Relaxed structures from a DFT study of Sc substituting for Al at the asymmetric 35.4° grain boundary (1 -4 1)/(-11 -4 5) (Σ27) in L12 Al3Sc

They can include metastable forms and reference structures, such as a clean host or a free molecule. Learned potentials proposed many of the starting structures, and made any amorphous part.

A form of the boundary (Al283Sc105), relaxed in r2SCAN:
388
Lattice="13.5538 0 0.004 -6.1608 15.6828 -0.0029 1.2766 -4.1344 32.1683" pbc="T T T"
Sc 6.777 0 0
Al 7.994 2.607 0.006
Sc 9.226 5.225 0.006
Al -3.08 7.841 0
Al -0.617 1.88 0.461
Al 0.616 4.497 0.463
Al 1.854 7.098 0.482
Al 3.093 9.731 0.485
Al 4.322 12.348 0.491
Al 5.546 14.957 0.492
Al 4.309 1.162 0.927
Sc 5.541 3.771 0.934
Al 6.772 6.391 0.931
Sc 8.014 8.997 0.969
Al -4.317 11.617 0.952
Sc -3.063 14.237 0.973
Al 10.455 3.043 1.434
Al -1.841 5.669 1.434
Al 9.225 0.444 1.469
Al -0.61 8.267 1.472
Al 0.63 10.896 1.473
Al 1.857 13.525 1.476
Sc 1.827 2.316 1.92
Sc 4.313 7.554 1.927
Al 5.548 10.16 1.937
Al -5.56 15.394 1.937
Al 3.079 4.926 1.95
Sc 6.759 12.784 1.972
Al 6.777 1.624 2.446
Al 7.988 4.201 2.438
Al 9.263 6.822 2.387
Al -3.039 9.443 2.399
Al -1.83 12.027 2.4
Al -0.594 14.715 2.413
Sc 11.679 0.872 2.882
Al -0.645 3.489 2.855
Sc 0.598 6.097 2.886
Al 1.861 8.703 2.892
Sc 3.1 11.342 2.901
Al 4.292 13.957 2.954
Al 4.335 2.684 3.318
Al 5.607 5.393 3.308
Al 3.058 0.17 3.371
Al 6.79 7.976 3.369
Al 8.019 10.603 3.367
Al -4.334 13.219 3.351
Sc 10.477 4.661 3.794
Al 9.205 2.057 3.897
Sc -0.57 9.834 3.898
Al 0.66 12.528 3.926
Sc 1.834 15.14 3.91
Al -1.793 7.257 3.999
Al 1.694 3.922 4.297
Al 0.534 1.305 4.367
Al 3.016 6.631 4.37
Al 4.348 9.125 4.35
Al 5.491 11.768 4.396
Al 6.72 14.412 4.387
Sc 9.297 8.426 4.703
Sc -1.862 13.665 4.674
Al 8.082 5.837 4.84
Al -3.017 11.044 4.861
Al 5.568 0.608 4.967
Sc 6.694 3.296 5.019
Al 11.709 2.516 5.237
Al 1.936 10.308 5.183
Al 4.139 4.42 5.283
Al 10.478 -0.099 5.378
Al -0.661 5.129 5.4
Al 3.008 13.013 5.436
Al 0.654 7.619 5.499
Sc 2.964 1.873 5.703
Sc 7.944 12.234 5.7
Al -4.402 14.842 5.714
Sc 5.571 6.863 5.778
Al 6.789 9.489 5.792
Al -0.542 11.587 6.149
Al 9.246 3.688 6.21
Al 8.023 1.084 6.322
Al 10.503 6.184 6.328
Sc 2.02 5.284 6.809
Sc 4.279 10.627 6.829
Al 5.468 13.322 6.775
Al 4.032 -0.406 6.88
Al 0.207 3.086 6.89
Al 3.209 7.982 6.867
Sc 12.953 0.258 6.969
Sc -1.648 8.799 6.955
Al 9.277 10.155 6.991
Sc 0.387 14.287 7.148
Al 8.371 7.619 7.182
Sc -3.006 12.732 7.434
Al 10.578 1.843 7.532
Al 7.286 5.277 7.54
Al 1.25 9.821 7.566
Al 4.833 4.155 7.73
Al 2.224 12.361 7.952
Sc 9.559 -0.745 8.07
Al 6.905 10.906 8.061
Al 2.387 2.596 8.247
Sc -1.125 5.742 8.447
Sc 5.08 1.4 8.534
Al 1.142 7.333 8.472
Sc 7.746 2.709 8.684
Al 10.068 4.271 8.697
Sc 5.948 7.976 8.684
Al -0.348 11.915 8.723
Al 7.59 13.536 8.787
Sc 2.235 -0.208 9.039
Al -2.571 10.489 9.11
Al 3.66 6.193 9.193
Al 8.615 9.144 9.338
Al -1.137 2.986 9.485
Al 1.233 4.655 9.519
Sc 4.926 12.406 9.541
Al 7.318 0.048 9.845
Al 2.632 10.642 9.794
Al -1.304 14.275 9.793
Al -2.458 7.921 9.946
Al 9.965 1.54 9.963
Sc -0.015 9.369 10.006
Al 6.177 4.931 10.12
Sc 8.625 6.393 10.069
Al -3.661 12.744 10.27
Sc 3.691 3.494 10.474
Sc 12.417 0.235 10.573
Al 1.236 1.926 10.638
Al 7.445 11.282 10.608
Al 4.964 9.758 10.727
Al 2.509 8.195 10.788
Sc 1.275 13.048 10.905
Al 9.91 -1.141 10.966
Al 11.121 5.253 11.042
Al -0.018 6.751 10.992
Al 6.205 2.223 11.227
Al 8.674 3.738 11.194
Al -1.219 11.595 11.33
Al 3.793 0.736 11.374
Al 7.362 8.565 11.607
Sc -3.679 10.096 11.637
Al 1.279 -0.767 11.715
Sc 4.947 7.053 11.722
Al 2.468 5.61 11.912
Al 6.181 13.413 11.927
Sc 0.02 4.107 12.06
Al 3.711 11.91 12.1
Al 11.158 2.552 12.158
Al 1.257 10.43 12.293
Al 6.185 -0.446 12.412
Sc 8.628 1.068 12.37
Al -1.228 8.899 12.468
Al 9.863 7.399 12.556
Al 7.415 5.912 12.666
Sc -2.422 13.778 12.679
Al 4.963 4.423 12.83
Al -4.888 12.292 12.923
Al 2.487 2.906 12.998
Al 0.001 1.401 13.131
Sc 6.19 10.778 13.12
Al 3.718 9.257 13.221
Al 11.125 -0.096 13.291
Sc 1.247 7.758 13.399
Al 8.637 -1.603 13.465
Al -1.216 6.254 13.54
Sc 9.886 4.74 13.629
Al 0.044 12.619 13.649
Al 7.421 3.254 13.772
Sc 4.969 1.747 13.902
Al -2.421 11.129 13.909
Al 2.495 0.265 14.088
Al 8.633 9.596 14.075
Al 6.175 8.092 14.169
Sc 13.584 -1.248 14.297
Al 3.722 6.606 14.328
Al 1.262 5.099 14.49
Al 4.945 12.945 14.485
Al -1.199 3.598 14.613
Al 9.889 2.081 14.745
Sc 2.49 11.438 14.68
Al 7.413 0.577 14.906
Al 0.031 9.947 14.85
Sc -2.445 8.445 15
Al 4.961 -0.905 15.083
Al 8.645 6.925 15.115
Sc 6.187 5.428 15.257
Al -3.659 13.284 15.294
Al 3.729 3.934 15.418
Al 7.412 11.784 15.496
Sc 1.265 2.434 15.565
Al 12.348 0.923 15.714
Al 4.939 10.269 15.653
Al 2.492 8.778 15.813
Sc 9.871 -0.579 15.887
Al 0.023 7.274 15.962
Al 7.42 -2.068 16.084
Al -2.437 5.773 16.084
Al 8.656 4.272 16.206
Sc -1.192 12.125 16.281
Al 6.187 2.768 16.354
Al 3.74 1.278 16.515
Al -3.668 10.623 16.454
Sc 7.414 9.112 16.602
Al 1.267 -0.238 16.672
Al 4.951 7.612 16.75
Al 12.339 -1.738 16.873
Sc 2.492 6.118 16.911
Al 0.035 4.621 17.053
Al 3.719 12.451 17.085
Sc 11.124 3.101 17.167
Al 8.648 1.599 17.317
Al 1.266 10.969 17.262
Al -1.21 9.465 17.422
Sc 6.189 0.108 17.487
Al 9.878 7.948 17.555
Al 3.734 -1.399 17.682
Al 7.418 6.447 17.678
Al 4.957 4.94 17.84
Sc -4.905 12.794 17.871
Al 2.504 3.454 17.999
Al 0.046 1.95 18.093
Al 6.184 11.281 18.08
Al 11.1 0.417 18.259
Sc 3.71 9.8 18.265
Al 1.258 8.293 18.396
Al 8.635 -1.073 18.519
Sc -1.207 6.806 18.538
Al 9.896 5.292 18.628
Al 0.043 13.149 18.703
Sc 7.432 3.788 18.769
Al 4.961 2.289 18.946
Al -2.446 11.642 18.877
Sc 2.489 0.768 19.048
Al 8.678 10.146 19.036
Al 13.567 -0.745 19.244
Al 6.192 8.64 19.17
Al 3.716 7.123 19.338
Sc 11.101 -2.232 19.488
Al 1.264 5.634 19.502
Al -1.184 4.147 19.612
Al 9.907 2.647 19.699
Sc 0.051 10.478 19.798
Al 2.495 11.992 19.755
Al 7.422 1.116 19.874
Al -2.479 8.995 20.01
Al 4.968 -0.364 20.068
Sc 8.659 7.439 20.108
Al 2.498 -1.867 20.241
Al 6.211 5.936 20.256
Sc 3.732 4.493 20.445
Sc 12.359 1.45 20.53
Al 7.4 12.313 20.453
Al 1.317 2.981 20.561
Al 9.898 -0.048 20.837
Al 4.886 10.81 20.793
Al 2.474 9.323 20.94
Al 0.005 7.808 20.974
Al -2.442 6.293 21.125
Al 8.697 4.795 21.176
Al -1.23 12.687 21.202
Sc 7.404 -1.502 21.263
Al 3.715 1.788 21.441
Al 6.17 3.351 21.38
Al 7.443 9.62 21.53
Al 1.234 0.264 21.56
Sc -3.738 11.311 21.594
Sc 4.988 8.052 21.694
Al 12.34 -1.198 21.897
Al 2.502 6.616 22.047
Sc 0.054 5.153 22.098
Sc 8.694 2.177 22.161
Al 11.138 3.625 22.222
Al -1.286 10.006 22.205
Al 1.361 11.498 22.323
Al 9.983 -2.729 22.375
Al 6.047 0.904 22.374
Sc 3.753 -0.86 22.627
Al 7.447 6.891 22.649
Al 9.816 8.56 22.683
Al 0.064 2.402 22.83
Al 5.019 5.353 22.975
Al 11.25 1.057 23.058
Sc 6.444 11.754 23.128
Al 1.089 -1.99 23.381
Al 9.027 -0.369 23.445
Sc 2.731 3.57 23.484
Al -1.389 7.276 23.471
Sc 0.933 8.838 23.483
Sc 3.599 10.146 23.633
Al 7.537 4.213 23.696
Sc 9.804 5.804 23.721
Al 6.292 8.95 23.921
Al 1.775 0.641 24.107
Sc -0.88 12.291 24.098
Al 6.455 -0.814 24.216
Al 3.846 7.391 24.438
Al 7.429 1.725 24.601
Al 1.393 6.269 24.628
Al -1.898 9.703 24.636
Sc 11.686 -1.186 24.734
Sc 8.292 -2.741 25.019
Al 0.308 3.928 24.985
Al -0.598 1.391 25.177
Sc 10.327 2.748 25.213
Sc -4.273 11.288 25.199
Sc 4.4 0.919 25.338
Al 5.47 3.564 25.301
Al 8.472 8.46 25.278
Al 4.648 11.952 25.288
Al 3.212 -1.776 25.392
Sc 6.659 6.262 25.358
Al -1.824 5.362 25.839
Al 0.656 10.462 25.846
Al 9.222 -0.041 26.019
Al -0.567 7.858 25.958
Al 1.89 2.057 26.375
Sc 3.108 4.683 26.389
Al 13.081 -3.295 26.454
Sc 0.736 -0.688 26.468
Sc 5.716 9.673 26.465
Al 5.671 -1.467 26.732
Al 8.025 3.927 26.669
Al 9.34 6.417 26.768
Al -1.798 11.645 26.79
Al 4.54 7.126 26.885
Al -3.03 9.031 26.931
Al 6.743 1.238 26.985
Sc 1.985 8.25 27.148
Al 3.111 10.938 27.2
Al 11.696 0.502 27.306
Al 0.597 5.709 27.328
Sc 10.541 -2.119 27.493
Sc -0.617 3.121 27.465
Al 1.959 -2.865 27.78
Al 3.188 -0.222 27.772
Al 4.332 2.421 27.818
Al 5.664 4.915 27.797
Al 8.146 10.241 27.801
Al 6.985 7.624 27.871
Al 8.019 -0.982 28.241
Al 10.472 4.289 28.169
Sc 6.846 -3.594 28.258
Sc 9.249 1.712 28.27
Al -0.526 9.489 28.27
Sc -1.798 6.885 28.374
Al 13.013 -1.673 28.817
Al 0.66 0.943 28.801
Al 1.89 3.57 28.799
Al 4.344 8.862 28.85
Al 5.621 11.376 28.796
Al 3.072 6.153 28.859
Al 4.388 -2.411 29.214
Sc 5.579 0.204 29.266
Al 6.818 2.843 29.275
Sc 8.081 5.45 29.282
Al 9.324 8.057 29.313
Sc -2.999 10.675 29.286
Al 0.691 7.345 29.73
Al 1.902 9.922 29.721
Al 9.273 -3.168 29.755
Al 10.51 -0.481 29.767
Al 11.718 2.103 29.769
Al -0.584 4.724 29.781
Al 14.239 -3.848 30.231
Sc 1.92 -1.238 30.195
Al 3.131 1.386 30.23
Sc 4.366 3.992 30.24
Al 5.601 6.62 30.217
Sc 6.852 9.23 30.248
Al 6.822 -1.979 30.692
Al 8.049 0.65 30.695
Al 9.289 3.279 30.696
Al 10.521 5.878 30.733
Al -1.776 8.503 30.734
Al -0.546 11.102 30.698
Sc 11.742 -2.691 31.195
Al 12.996 -0.07 31.215
Sc 0.666 2.549 31.198
Al 1.908 5.155 31.237
Sc 3.138 7.775 31.234
Al 4.37 10.384 31.241
Al 3.133 -3.411 31.675
Al 4.357 -0.801 31.676
Al 5.586 1.815 31.683
Al 6.825 4.448 31.685
Al 8.064 7.05 31.705
Al 9.297 9.666 31.706
Sc -0.547 6.321 32.161
Al 0.685 8.939 32.162

A form of the boundary (Al283Sc105), relaxed in r2SCAN:
388
Lattice="13.5538 0 0.003 -6.1608 15.6828 0.0033 1.1621 -4.2588 32.2025" pbc="T T T"
Sc 6.777 0 0
Al -3.08 7.841 0
Sc -1.834 10.461 0.01
Al -0.597 13.085 0.009
Al -0.616 1.882 0.46
Al 0.609 4.494 0.458
Al 1.853 7.099 0.483
Al 3.091 9.727 0.491
Al 4.324 12.344 0.499
Al 5.544 14.954 0.493
Al 4.309 1.163 0.933
Sc 5.539 3.773 0.929
Al 6.772 6.392 0.921
Sc 8.016 9 0.969
Al -4.313 11.619 0.969
Sc -3.068 14.238 0.979
Al 10.462 3.041 1.42
Al -1.842 5.665 1.43
Al 9.229 0.441 1.458
Al -0.61 8.267 1.478
Al 0.627 10.891 1.485
Al 1.856 13.522 1.474
Sc 1.832 2.32 1.911
Al 3.078 4.932 1.931
Sc 4.31 7.55 1.934
Al 5.549 10.161 1.939
Al -5.554 15.394 1.928
Sc 6.768 12.789 1.984
Al 6.775 1.615 2.425
Al 7.987 4.205 2.412
Al 9.26 6.82 2.379
Al -3.039 9.444 2.412
Al -1.828 12.039 2.43
Al -0.601 14.712 2.422
Sc 11.685 0.865 2.878
Al -0.634 3.485 2.867
Sc 0.599 6.097 2.884
Al 1.86 8.699 2.902
Sc 3.098 11.339 2.908
Al 4.294 13.952 2.95
Al 4.323 2.712 3.324
Al 5.596 5.394 3.307
Al 3.062 0.179 3.38
Al 6.791 7.982 3.357
Al 8.026 10.607 3.376
Al -4.316 13.227 3.371
Sc 10.464 4.652 3.784
Al 9.203 2.042 3.864
Sc -0.57 9.821 3.915
Al 0.649 12.522 3.923
Sc 1.837 15.13 3.892
Al -1.801 7.248 3.99
Al 0.568 1.285 4.346
Al 1.754 3.93 4.276
Al 4.341 9.125 4.347
Al 3.012 6.605 4.397
Al 5.493 11.766 4.404
Al 6.732 14.412 4.394
Sc 9.286 8.417 4.711
Sc -1.848 13.706 4.735
Al 8.067 5.825 4.829
Al 5.555 0.603 4.895
Sc 6.701 3.275 4.932
Al -3.009 11.052 4.888
Al 11.654 2.509 5.229
Al 1.929 10.313 5.195
Al 10.468 -0.116 5.365
Al 4.2 4.435 5.359
Al -0.686 5.122 5.393
Al 3 13.004 5.438
Al 0.639 7.572 5.55
Sc 3.032 1.895 5.746
Sc 5.595 6.912 5.746
Sc 7.947 12.243 5.718
Al 6.785 9.502 5.787
Al -4.365 14.858 5.758
Al 9.179 3.674 6.191
Al -0.529 11.595 6.157
Al 8.062 1.06 6.262
Al 10.48 6.17 6.304
Al 0.344 2.959 6.516
Sc 4.261 10.603 6.832
Al 5.455 13.305 6.79
Sc 12.945 0.248 6.949
Sc 2.014 5.186 6.876
Al 3.219 7.927 6.893
Al 4.039 -0.354 7.004
Sc -1.678 8.805 6.964
Al 9.256 10.141 7.001
Al 8.319 7.566 7.176
Sc 0.365 14.333 7.242
Al 10.471 1.777 7.474
Al 7.154 5.197 7.524
Sc -3.014 12.734 7.462
Al 1.219 9.761 7.556
Al 4.817 3.794 7.776
Al 2.167 12.304 7.93
Sc 9.504 -0.806 8.06
Al 6.885 10.892 8.062
Al 2.075 2.486 8.318
Sc -1.164 5.832 8.45
Al 1.17 7.307 8.495
Sc 7.492 2.596 8.66
Al 10.006 4.193 8.673
Sc 5.91 7.983 8.685
Al -0.385 11.85 8.73
Al 7.552 13.484 8.788
Al 4.878 1.209 8.91
Sc 2.197 -0.258 9.126
Al -2.622 10.461 9.132
Sc -0.95 2.826 9.184
Al 3.701 6.086 9.189
Al 8.577 9.099 9.335
Al 1.239 4.73 9.608
Sc 4.877 12.353 9.551
Al 2.575 10.598 9.801
Al 7.253 -0.02 9.854
Al 9.897 1.518 9.926
Al -1.382 14.156 9.854
Al -2.518 7.883 9.982
Sc -0.059 9.311 10.017
Al 6.104 4.898 10.115
Sc 8.562 6.354 10.071
Al -3.729 12.678 10.296
Sc 3.655 3.386 10.46
Sc 12.343 0.119 10.612
Al 7.385 11.219 10.624
Al 1.216 1.806 10.789
Al 2.477 8.141 10.81
Al 4.897 9.707 10.754
Sc 1.2 12.997 10.918
Al 9.831 -1.203 10.975
Al 11.091 5.147 10.99
Al -0.068 6.716 11.035
Al 8.606 3.682 11.156
Al 6.14 2.194 11.303
Al -1.273 11.53 11.352
Al 3.699 0.661 11.483
Al 7.309 8.52 11.612
Sc 4.906 7.007 11.741
Sc -3.731 10.038 11.655
Al 1.215 -0.855 11.765
Al 2.446 5.555 11.937
Al 6.108 13.335 11.961
Al 11.122 2.502 12.067
Sc -0.01 4.065 12.104
Al 3.645 11.854 12.113
Al 1.204 10.377 12.312
Al 6.124 -0.504 12.44
Sc 8.556 1.016 12.356
Al -1.276 8.858 12.495
Al 9.809 7.338 12.567
Al 7.363 5.849 12.664
Sc -2.48 13.708 12.713
Al 4.904 4.366 12.838
Al 2.447 2.867 13.039
Al -4.947 12.222 12.953
Sc 6.131 10.717 13.139
Al -0.071 1.344 13.178
Al 3.663 9.204 13.241
Al 11.052 -0.146 13.296
Sc 1.196 7.709 13.427
Al 8.572 -1.657 13.474
Sc 9.836 4.678 13.618
Al -1.271 6.198 13.552
Al -0.013 12.558 13.673
Al 7.366 3.197 13.782
Sc 4.909 1.688 13.932
Al -2.475 11.065 13.932
Al 2.434 0.205 14.127
Al 8.579 9.531 14.086
Al 6.126 8.034 14.181
Sc 13.517 -1.306 14.32
Al 3.669 6.551 14.351
Al 1.208 5.05 14.518
Al 4.883 12.888 14.499
Al -1.259 3.545 14.625
Al 9.829 2.027 14.74
Sc 2.431 11.382 14.7
Al 7.355 0.52 14.915
Al -0.024 9.889 14.88
Sc -2.5 8.385 15.026
Al 4.902 -0.964 15.107
Al 8.592 6.862 15.126
Sc 6.13 5.37 15.267
Al -3.717 13.226 15.318
Al 3.671 3.88 15.442
Al 7.354 11.725 15.511
Sc 1.203 2.384 15.596
Al 12.287 0.867 15.742
Al 4.883 10.213 15.669
Al 2.431 8.723 15.838
Sc 9.811 -0.633 15.896
Al -0.038 7.219 15.992
Al 7.362 -2.125 16.102
Al -2.496 5.717 16.102
Al 8.6 4.215 16.211
Sc -1.249 12.066 16.308
Al 6.131 2.71 16.366
Al 3.68 1.221 16.535
Al -3.724 10.567 16.462
Sc 7.359 9.05 16.608
Al 1.208 -0.292 16.692
Al 4.891 7.553 16.761
Al 12.279 -1.792 16.886
Sc 2.432 6.063 16.937
Al -0.03 4.572 17.077
Al 3.66 12.398 17.097
Sc 11.062 3.049 17.177
Al 8.586 1.544 17.324
Al 1.207 10.913 17.289
Sc 6.132 0.052 17.504
Al -1.266 9.406 17.464
Al 9.821 7.889 17.579
Al 3.679 -1.455 17.705
Al 7.354 6.384 17.686
Al 4.894 4.883 17.853
Sc -4.955 12.739 17.884
Al 2.436 3.4 18.023
Al -0.017 1.903 18.117
Al 6.128 11.229 18.076
Al 11.038 0.368 18.271
Sc 3.653 9.746 18.271
Al 1.196 8.237 18.421
Al 8.575 -1.124 18.53
Sc -1.274 6.756 18.585
Al 9.833 5.235 18.651
Al -0.01 13.09 18.729
Sc 7.366 3.724 18.777
Al -2.49 11.58 18.908
Al 4.899 2.23 18.962
Al 8.633 10.089 19.026
Sc 2.431 0.716 19.065
Al 6.115 8.567 19.165
Al 13.51 -0.788 19.251
Al 3.658 7.067 19.365
Sc 11.042 -2.274 19.49
Al 1.2 5.585 19.54
Al -1.247 4.095 19.636
Al 9.839 2.576 19.708
Sc 0.006 10.417 19.847
Al 2.439 11.938 19.763
Al 7.358 1.057 19.892
Al 4.917 -0.421 20.091
Sc 8.572 7.369 20.099
Al -2.56 8.932 20.136
Al 2.454 -1.901 20.242
Al 6.116 5.878 20.266
Al 7.348 12.288 20.439
Sc 12.294 1.396 20.549
Sc 3.657 4.426 20.462
Al 1.253 2.913 20.592
Al 4.863 10.773 20.721
Al 9.835 -0.096 20.851
Al 2.422 9.239 20.9
Al -0.044 7.752 21.047
Al 8.63 4.717 21.169
Al -2.528 6.286 21.213
Al -1.269 12.636 21.228
Sc 7.362 -1.563 21.285
Al 3.665 1.726 21.45
Al 6.086 3.293 21.393
Al 7.346 9.627 21.414
Al 1.177 0.215 21.58
Sc -3.78 11.315 21.591
Sc 4.908 8.048 21.744
Al 12.292 -1.245 21.907
Sc 0 5.079 22.133
Al 2.458 6.535 22.088
Sc 8.621 2.122 22.187
Al 11.08 3.551 22.221
Al 9.944 -2.722 22.349
Al -1.335 9.915 22.278
Al 1.309 11.454 22.35
Al 5.987 0.835 22.403
Al 7.323 6.703 22.596
Sc 3.685 -0.92 22.652
Al -0.014 2.334 22.869
Al 4.861 5.347 23.014
Sc 9.512 8.608 23.02
Al 11.185 0.973 23.072
Sc 6.366 11.692 23.078
Al 3.684 10.225 23.293
Al 1.01 -2.051 23.415
Al 8.948 -0.416 23.473
Sc 2.653 3.45 23.519
Al -1.444 7.24 23.531
Sc 1.071 8.837 23.543
Al 7.392 4.127 23.709
Sc 9.727 5.601 23.753
Al 6.488 8.948 23.885
Al 1.677 0.542 24.142
Sc -0.942 12.24 24.144
Al 6.395 -0.871 24.274
Al 3.746 7.64 24.428
Al 7.343 1.672 24.648
Sc 11.576 -1.3 24.741
Al 1.409 6.237 24.68
Al -1.909 9.657 24.729
Sc 8.197 -2.899 24.962
Al 0.243 3.867 25.028
Al -0.694 1.293 25.202
Sc 10.24 2.629 25.24
Al 4.524 11.787 25.199
Al 5.343 3.507 25.31
Sc 6.548 6.248 25.328
Sc -4.383 11.186 25.255
Al 3.107 -1.872 25.414
Sc 4.301 0.831 25.371
Al 8.218 8.474 25.688
Al -1.918 5.264 25.899
Al 0.501 10.374 25.942
Al 9.091 -0.161 26.046
Al -0.617 7.76 26.013
Al 12.927 -3.424 26.445
Al 1.777 1.932 26.417
Sc 0.615 -0.809 26.486
Sc 2.967 4.522 26.457
Sc 5.531 9.539 26.458
Al 7.924 3.862 26.653
Al 5.562 -1.571 26.765
Al 9.248 6.311 26.81
Al 4.362 6.998 26.845
Al -1.906 11.55 26.838
Al 6.633 1.12 27.009
Al -3.091 8.925 26.974
Al 11.571 0.382 27.315
Sc 1.861 8.159 27.271
Al 3.007 10.831 27.308
Al 0.495 5.609 27.375
Sc 10.41 -2.273 27.468
Sc -0.724 3.017 27.492
Al 1.83 -2.978 27.809
Al 3.069 -0.332 27.799
Al 5.55 4.829 27.807
Al 4.221 2.308 27.856
Al 6.808 7.504 27.927
Al 7.994 10.149 27.858
Al 10.363 4.185 28.213
Sc 6.725 -3.696 28.312
Al 7.913 -1.089 28.28
Sc 9.132 1.613 28.289
Al -0.64 9.391 28.339
Sc -1.901 6.781 28.42
Al 12.878 -1.793 28.832
Al 0.537 0.826 28.828
Al 1.771 3.451 28.847
Al 5.5 11.255 28.824
Al 2.966 6.04 28.897
Al 4.239 8.722 28.88
Al 4.268 -2.518 29.254
Sc 5.464 0.095 29.295
Al 6.702 2.735 29.302
Sc 7.963 5.337 29.319
Al 9.196 7.949 29.336
Sc -3.123 10.569 29.326
Al 9.164 -3.278 29.781
Al 10.39 -0.605 29.773
Al 11.601 1.989 29.792
Al -0.698 4.613 29.824
Al 0.575 7.229 29.791
Al 1.787 9.818 29.779
Sc 1.795 -1.355 30.22
Al 14.116 -3.96 30.275
Al 3.013 1.272 30.264
Sc 4.253 3.884 30.269
Al 5.484 6.502 30.273
Sc 6.73 9.114 30.292
Al 6.706 -2.088 30.73
Al 7.935 0.542 30.718
Al 9.172 3.167 30.726
Al -0.667 10.993 30.746
Al 10.404 5.768 30.774
Al -1.9 8.393 30.783
Sc 11.63 -2.804 31.224
Al 12.875 -0.185 31.234
Sc 0.546 2.434 31.235
Al 1.79 5.042 31.283
Sc 3.023 7.66 31.274
Al 4.253 10.271 31.271
Al 3.018 -3.52 31.71
Al 4.238 -0.91 31.704
Al 5.471 1.707 31.712
Al 6.71 4.335 31.72
Al 7.953 6.939 31.746
Al 9.179 9.552 31.744
Al 9.159 -1.652 32.195
Sc 10.396 0.973 32.193
